Relaxed surfaces of CuAlMgHgTe4 (I-4)

Miller indices refer to the conventional cell with roughly a = 6.3 Å, c = 12.4 Å. A slab's termination, or an adsorbate's site, needn't be the most stable one. Unless it was free, the lattice is the bulk crystal's, which may come from another functional.

A (110) slab (3 Al, 3 Cu, 3 Hg, 3 Mg and 12 Te atoms), relaxed in r2SCAN with the first 8 atoms held:
24
Lattice="7.7195 0 0 -2.6793 7.2396 0 0 0 25.4033" pbc="T T F"
Mg 3.86 0 11.593
Te 3.673 2.775 11.571
Hg -1.34 3.62 11.593
Te -1.486 6.452 11.615
Cu 0 0 13.798
Te 0.075 2.609 13.833
Al 2.52 3.62 13.798
Te 2.62 6.264 13.763
Te 3.506 2.949 6.892
Te -1.563 6.445 7.182
Hg 3.644 0.411 7.777
Mg 5.86 3.802 7.852
Te 0.131 2.652 9.348
Cu 2.669 3.527 9.255
Al 7.71 0.009 9.38
Te 2.597 6.173 9.44
Te -1.444 6.351 15.909
Te 3.767 2.81 15.972
Mg -1.254 3.574 16.119
Hg 1.29 7.211 16.131
Al 7.342 0.202 17.608
Cu 2.113 3.836 17.608
Te 0.002 2.618 18.413
Te 2.548 6.221 18.455

A (100) slab (4 Al, 4 Cu, 4 Hg, 4 Mg and 16 Te atoms), relaxed in r2SCAN:
32
Lattice="6.2376 0 0 0 12.6707 0 0 0 26.8754" pbc="T T F"
Te 2.122 1.749 6.88
Te 4.394 11.084 6.915
Hg 0.101 1.946 8.512
Al 3.116 12.627 8.477
Mg 5.842 10.052 8.839
Cu 3.061 6.36 10.072
Te 1.215 4.808 10.221
Te 1.533 11.327 10.272
Te 4.522 1.347 10.372
Te 4.878 7.935 10.379
Mg 3.058 3.354 11.721
Cu 6.217 0.035 11.842
Hg 3.058 9.579 11.918
Al 0.071 6.376 11.988
Te 1.558 1.523 13.287
Te 4.6 4.955 13.417
Te 4.757 11.29 13.459
Te 1.561 7.858 13.588
Al 3.048 0.041 14.887
Hg 0.061 3.244 14.958
Cu 3.139 6.371 15.034
Mg 0.061 9.69 15.155
Te 4.478 1.599 16.496
Te 4.835 7.682 16.503
Te 1.586 4.992 16.603
Te 1.904 11.144 16.654
Cu 0.058 0.024 16.803
Mg 3.515 3.716 18.037
Al 0.003 6.291 18.398
Hg 3.018 8.281 18.363
Te 4.962 4.749 19.96
Te 0.997 8.084 19.995

A (101) slab (6 Al, 6 Cu, 6 Hg, 6 Mg and 24 Te atoms), relaxed in r2SCAN with the first 22 atoms held:
48
Lattice="6.2376 0 0 0 14.1228 0 0 0 31.1088" pbc="T T F"
Te 1.55 6.26 12.024
Te 4.669 13.321 12.024
Cu 3.119 4.306 12.756
Cu 0 11.368 12.756
Te 1.599 2.331 13.532
Te 4.718 9.393 13.532
Mg 3.119 0.087 14.155
Mg 0 7.148 14.155
Te 4.687 4.918 14.751
Te 1.568 11.979 14.751
Al 0 2.929 15.554
Al 3.119 9.99 15.554
Te 4.638 0.962 16.314
Te 1.519 8.023 16.314
Hg 3.119 5.771 16.953
Hg 0 12.832 16.953
Te 1.55 3.505 17.621
Te 4.669 10.566 17.621
Cu 3.119 1.551 18.353
Cu 0 8.613 18.353
Te 4.718 6.638 19.128
Te 1.599 13.699 19.128
Te 1.176 5.062 7.654
Te 4.346 12.004 7.735
Cu 6.137 13.522 8.334
Mg 2.729 3.346 8.9
Te 4.668 7.642 9.021
Mg 5.812 10.101 9.076
Te 1.741 0.724 9.212
Al 0.07 5.742 9.845
Al 3.145 12.731 9.953
Te 4.671 3.785 10.757
Te 1.585 10.768 10.787
Hg 3.24 8.398 11.293
Hg 6.187 1.486 11.372
Mg 0.047 4.45 19.78
Mg 3.225 11.556 19.833
Te 1.687 9.198 20.233
Te 4.752 2.155 20.276
Al 0.003 0.129 21.183
Al 3.133 7.127 21.208
Te 4.919 12.121 21.948
Hg 2.71 2.803 22.016
Te 1.451 5.275 22.017
Hg 6.088 8.96 22.16
Cu 3.014 13.474 22.646
Te 1.255 0.864 23.374
Te 4.135 7.825 23.492

A (102) slab (5 Al, 5 Cu, 5 Hg, 5 Mg and 20 Te atoms), relaxed in r2SCAN with the first 8 atoms held:
40
Lattice="6.2376 0 0 0 17.7814 0 0 0 23.4616" pbc="T T F"
Te 1.568 17.734 11.605
Mg 3.119 2.257 11.742
Cu 3.119 6.703 11.742
Te 1.55 8.787 11.662
Hg 3.119 11.148 11.742
Al 3.119 15.593 11.742
Te 1.519 13.487 11.844
Te 1.599 4.584 11.857
Te 1.582 4.285 7.037
Te 1.454 13.134 6.989
Te 1.332 0.081 7.162
Te 1.293 8.959 7.242
Hg 2.636 15.424 7.824
Al 2.643 2.107 7.925
Mg 2.641 6.702 7.877
Cu 2.569 11.086 7.917
Te 4.659 11.052 9.385
Mg 0.095 13.307 9.37
Cu 0.094 17.724 9.443
Te 4.711 2.066 9.458
Hg 0.038 4.475 9.466
Al 0.004 8.948 9.482
Te 4.751 15.65 9.643
Te 4.677 6.791 9.666
Te 4.745 6.666 13.773
Te 4.71 15.565 13.864
Al 6.205 4.448 13.985
Mg 0.025 8.974 14.018
Cu 0.101 13.517 14.035
Te 4.637 2.347 14.052
Te 4.782 11.359 14.056
Hg 0.254 0.123 14.187
Al 2.673 11.318 15.518
Cu 2.618 2.303 15.611
Hg 2.655 6.621 15.58
Mg 2.645 15.69 15.654
Te 1.268 4.37 16.244
Te 1.357 13.334 16.321
Te 1.576 9.141 16.357
Te 1.586 0.207 16.597

A (110) slab (6 Al, 6 Cu, 6 Hg, 6 Mg and 24 Te atoms), relaxed in r2SCAN:
48
Lattice="8.8213 0 0 0 12.6707 0 0 0 27.6215" pbc="T T F"
Te 2.114 1.393 7.014
Te 6.503 1.486 7.112
Cu 4.31 0.459 7.93
Al 8.712 0.504 7.924
Hg 2.366 3.331 9.08
Te 4.43 5.082 9.241
Te 0.045 10.913 9.213
Mg 6.442 3.266 9.311
Te 8.755 4.809 9.455
Te 4.196 11.113 9.489
Hg 6.512 9.734 10.105
Mg 2.009 10.469 11.191
Te 6.716 1.32 11.414
Cu 0.071 12.452 11.416
Te 2.222 1.338 11.485
Te 2.214 7.64 11.488
Cu 4.36 6.044 11.582
Al 8.816 6.185 11.62
Al 4.463 12.633 11.64
Te 6.532 7.553 11.764
Hg 6.717 2.801 13.734
Mg 2.219 2.997 13.708
Te 8.777 11.106 13.692
Te 4.428 4.732 13.825
Te 4.394 11.068 13.796
Te 0.044 4.77 13.93
Hg 2.105 9.137 13.888
Mg 6.603 9.332 13.913
Te 2.29 1.218 15.857
Al 4.358 6.298 15.982
Cu 4.461 12.38 16.04
Al 0.005 12.521 16.002
Te 6.607 1.304 16.134
Te 6.6 7.673 16.137
Cu 8.751 6.117 16.205
Te 2.105 7.655 16.207
Mg 6.812 4.134 16.431
Hg 2.309 3.398 17.516
Te 4.625 4.778 18.132
Te 0.066 11.144 18.166
Mg 2.379 9.601 18.31
Te 8.776 4.578 18.409
Te 4.391 11.417 18.381
Hg 6.455 9.666 18.542
Al 0.11 6.84 19.697
Cu 4.511 6.794 19.691
Te 2.318 7.822 20.51
Te 6.708 7.728 20.607
